Relaxed crystal structures

La4IrSe3 (Cmmm), relaxed in r2SCAN+rVV10:
{"group": "Cmmm", "cell": {"a": 8.853, "b": 12.038, "c": 4.243}, "sites": [["La", "4g", 0.2615, 0, 0], ["La", "4j", 0, 0.2684, 0.5], ["Ir", "2c", 0.5, 0, 0.5], ["Se", "2d", 0, 0, 0.5], ["Se", "4e", 0.25, 0.25, 0]]}

Nd4ZnTe3 (Cmmm), relaxed in r2SCAN+rVV10:
{"group": "Cmmm", "cell": {"a": 9.096, "b": 12.54, "c": 4.32}, "sites": [["Nd", "4g", 0.265, 0, 0], ["Nd", "4j", 0, 0.2597, 0.5], ["Zn", "2c", 0.5, 0, 0.5], ["Te", "2d", 0, 0, 0.5], ["Te", "4e", 0.25, 0.25, 0]]}

Pr4SbSe3 (Cmmm), relaxed in r2SCAN+rVV10:
{"group": "Cmmm", "cell": {"a": 8.615, "b": 12.241, "c": 4.334}, "sites": [["Pr", "4g", 0.2401, 0, 0], ["Pr", "4j", 0, 0.2453, 0.5], ["Sb", "2c", 0.5, 0, 0.5], ["Se", "2d", 0, 0, 0.5], ["Se", "4e", 0.25, 0.25, 0]]}

La4IrTe3 (Cmmm), relaxed in r2SCAN+rVV10:
{"group": "Cmmm", "cell": {"a": 9.324, "b": 12.7, "c": 4.416}, "sites": [["La", "4g", 0.2715, 0, 0], ["La", "4j", 0, 0.2833, 0.5], ["Ir", "2c", 0.5, 0, 0.5], ["Te", "2d", 0, 0, 0.5], ["Te", "4e", 0.25, 0.25, 0]]}

Y4IrSe3 (Cmmm), relaxed in r2SCAN+rVV10:
{"group": "Cmmm", "cell": {"a": 8.365, "b": 11.614, "c": 3.997}, "sites": [["Y", "4g", 0.271, 0, 0], ["Y", "4j", 0, 0.2643, 0.5], ["Ir", "2c", 0.5, 0, 0.5], ["Se", "2d", 0, 0, 0.5], ["Se", "4e", 0.25, 0.25, 0]]}

Y2IrTe (R-3m), relaxed in r2SCAN+rVV10:
{"group": "R-3m", "cell": {"a": 4.108, "c": 21.502}, "sites": [["Y", "6c", 0, 0, 0.264], ["Ir", "3a", 0, 0, 0], ["Te", "3b", 0, 0, 0.5]]}
